Relaxed structures: Ba3In3Ga2

One point defect at a time was put into Ba3In3Ga2: Ga vacancy; In vacancy; Ba vacancy (18-fold site). The perfect cell has 32 atoms. Its lattice was held, and the atoms relaxed.

A neutral Ga vacancy in Ba3In3Ga2 (P63/mmc), 32-atom cell, relaxed in r2SCAN:
31
Lattice="6.2641 0 0 -3.132 5.4248 0 0 0 29.7955" pbc="T T T"
Ga 3.132 1.808 1.611
Ba 0 3.617 1.873
In 1.521 0.878 3.801
In 4.743 0.878 3.801
In 3.132 3.669 3.801
Ba 0 3.617 5.823
Ga 3.132 1.808 6.002
Ba 0 0 7.172
Ba 3.132 1.808 9.263
In 0 1.793 11.028
In -1.579 4.528 11.028
In 1.579 4.528 11.028
Ba 3.132 1.808 13.024
Ga 0 3.617 13.341
Ba 0 0 15.072
Ga 3.132 1.808 16.435
Ba 0 3.617 16.672
In 1.515 0.875 18.616
In 4.749 0.875 18.616
In 3.132 3.676 18.616
Ba 0 3.617 20.525
Ga 3.132 1.808 20.791
Ba 0 0 22.365
Ga 0 3.617 23.91
Ba 3.132 1.808 24.181
In 0 1.753 26.094
In -1.614 4.548 26.094
In 1.614 4.548 26.094
Ba 3.132 1.808 28.014
Ga 0 3.617 28.286
Ba 0 0 29.682

A neutral Ga vacancy in Ba3In3Ga2 (P63/mmc), 32-atom cell, relaxed in PBEsol:
31
Lattice="6.1821 0 0 -3.0911 5.3539 0 0 0 29.2611" pbc="T T T"
Ga 3.091 1.785 1.546
Ba 0 3.569 1.863
In 1.498 0.865 3.731
In 4.684 0.865 3.731
In 3.091 3.624 3.731
Ba 0 3.569 5.745
Ga 3.091 1.785 5.907
Ba 0 0 7.039
Ba 3.091 1.785 9.099
In 0 1.768 10.814
In -1.56 4.47 10.814
In 1.56 4.47 10.814
Ba 3.091 1.785 12.756
Ga 0 3.569 13.134
Ba 0 0 14.811
Ga 3.091 1.785 16.092
Ba 0 3.569 16.386
In 1.493 0.862 18.279
In 4.689 0.862 18.279
In 3.091 3.629 18.279
Ba 0 3.569 20.142
Ga 3.091 1.785 20.452
Ba 0 0 21.971
Ga 0 3.569 23.444
Ba 3.091 1.785 23.762
In 0 1.728 25.628
In -1.595 4.49 25.628
In 1.595 4.49 25.628
Ba 3.091 1.785 27.497
Ga 0 3.569 27.817
Ba 0 0 29.186

A neutral In vacancy in Ba3In3Ga2 (P63/mmc), 32-atom cell, relaxed in r2SCAN (doubtful: the cell, or its vacuum, may be too small for this result):
{"group": "Amm2", "cell": {"a": 29.796, "b": 6.264, "c": 10.85}, "sites": [["Ba", "4c", 0.0644, 0, 0.3366], ["Ba", "4c", 0.1219, 0, 0.0037], ["Ba", "4c", 0.1874, 0, 0.6705], ["Ba", "4c", 0.3169, 0, 0.6692], ["Ba", "4c", 0.37, 0, 0.9989], ["Ba", "4c", 0.437, 0, 0.3179], ["Ga", "4c", 0.0735, 0, 0.67], ["Ga", "4c", 0.1785, 0, 0.3361], ["Ga", "4c", 0.3257, 0, 0.3382], ["Ga", "4c", 0.4321, 0, 0.6558], ["In", "2a", 0, 0, 0.8417], ["In", "4c", 0.2516, 0, 0.1646], ["In", "4d", 0, 0.2423, 0.0841], ["In", "4e", 0.5, 0.2333, 0.0686], ["In", "8f", 0.2518, 0.2427, 0.9227]]}

A neutral In vacancy in Ba3In3Ga2 (P63/mmc), 32-atom cell, relaxed in PBEsol (doubtful: the cell, or its vacuum, may be too small for this result):
{"group": "Amm2", "cell": {"a": 29.261, "b": 6.182, "c": 10.708}, "sites": [["Ba", "4c", 0.0626, 0, 0.3147], ["Ba", "4c", 0.1298, 0, 0.9991], ["Ba", "4c", 0.1836, 0, 0.6705], ["Ba", "4c", 0.3121, 0, 0.6714], ["Ba", "4c", 0.3779, 0, 0.0037], ["Ba", "4c", 0.436, 0, 0.3358], ["Ga", "4c", 0.0693, 0, 0.6568], ["Ga", "4c", 0.1733, 0, 0.3403], ["Ga", "4c", 0.3228, 0, 0.3371], ["Ga", "4c", 0.4253, 0, 0.669], ["In", "2b", 0.5, 0, 0.841], ["In", "4c", 0.2483, 0, 0.1657], ["In", "4d", 0, 0.2353, 0.065], ["In", "4e", 0.5, 0.2422, 0.0831], ["In", "8f", 0.2483, 0.2422, 0.9239]]}

A neutral Ba vacancy (18-fold site) in Ba3In3Ga2 (P63/mmc), 32-atom cell, relaxed in r2SCAN:
{"group": "P-3m1", "cell": {"a": 6.264, "c": 29.796}, "sites": [["Ba", "1b", 0, 0, 0.5], ["Ba", "2c", 0, 0, 0.25], ["Ba", "2d", "1/3", "2/3", 0.0555], ["Ba", "2d", "1/3", "2/3", 0.1897], ["Ba", "2d", "1/3", "2/3", 0.561], ["Ba", "2d", "1/3", "2/3", 0.6874], ["Ga", "2d", "1/3", "2/3", 0.3033], ["Ga", "2d", "1/3", "2/3", 0.4482], ["Ga", "2d", "1/3", "2/3", 0.8001], ["Ga", "2d", "1/3", "2/3", 0.9391], ["In", "6i", 0.1582, 0.3164, 0.8713], ["In", "6i", 0.1605, 0.321, 0.3757]]}

A neutral Ba vacancy (18-fold site) in Ba3In3Ga2 (P63/mmc), 32-atom cell, relaxed in PBEsol:
{"group": "P-3m1", "cell": {"a": 6.182, "c": 29.261}, "sites": [["Ba", "1b", 0, 0, 0.5], ["Ba", "2c", 0, 0, 0.2508], ["Ba", "2d", "1/3", "2/3", 0.0566], ["Ba", "2d", "1/3", "2/3", 0.1896], ["Ba", "2d", "1/3", "2/3", 0.5613], ["Ba", "2d", "1/3", "2/3", 0.6868], ["Ga", "2d", "1/3", "2/3", 0.3023], ["Ga", "2d", "1/3", "2/3", 0.4493], ["Ga", "2d", "1/3", "2/3", 0.7987], ["Ga", "2d", "1/3", "2/3", 0.9411], ["In", "6i", 0.1586, 0.3172, 0.8715], ["In", "6i", 0.1602, 0.3204, 0.3758]]}
